Relaxed structures: KBPO4F

In KBPO4F, one B atom in 6 was replaced by Al or Ga. All runs used one cell of 48 atoms, in which the atoms and the lattice relaxed.

KBPO4F (Cc), relaxed in HSE06:
{"group": "Cc", "cell": {"a": 4.34, "b": 7.928, "c": 12.329, "beta": 90.44}, "sites": [["B", "4a", 0.0903, 0.1613, 0.7013], ["F", "4a", 0.4699, 0.327, 0.0944], ["K", "4a", 0.0027, 0.1519, 0.998], ["O", "4a", 0.228, 0.3219, 0.7323], ["O", "4a", 0.3331, 0.0348, 0.6956], ["O", "4a", 0.3492, 0.3826, 0.277], ["O", "4a", 0.4749, 0.0286, 0.3935], ["P", "4a", 0.0847, 0.4851, 0.7803]]}

KBPO4F (Cc), relaxed in PBEsol:
{"group": "Cc", "cell": {"a": 4.322, "b": 7.919, "c": 12.154, "beta": 90.39}, "sites": [["B", "4a", 0.0913, 0.1609, 0.7003], ["F", "4a", 0.4668, 0.3262, 0.0918], ["K", "4a", 0.0003, 0.1509, 0.9994], ["O", "4a", 0.236, 0.321, 0.7318], ["O", "4a", 0.3329, 0.0321, 0.6929], ["O", "4a", 0.35, 0.381, 0.2788], ["O", "4a", 0.4708, 0.0302, 0.3963], ["P", "4a", 0.0848, 0.484, 0.781]]}

KBPO4F (Cc), relaxed in r2SCAN:
{"group": "Cc", "cell": {"a": 4.303, "b": 7.905, "c": 12.103, "beta": 90.32}, "sites": [["B", "4a", 0.0926, 0.1604, 0.7002], ["F", "4a", 0.4673, 0.3259, 0.0917], ["K", "4a", 0.4966, 0.3489, 0.501], ["O", "4a", 0.2366, 0.3205, 0.7322], ["O", "4a", 0.3348, 0.0317, 0.6925], ["O", "4a", 0.3504, 0.3822, 0.2784], ["O", "4a", 0.469, 0.0306, 0.3956], ["P", "4a", 0.0856, 0.4833, 0.7808]]}
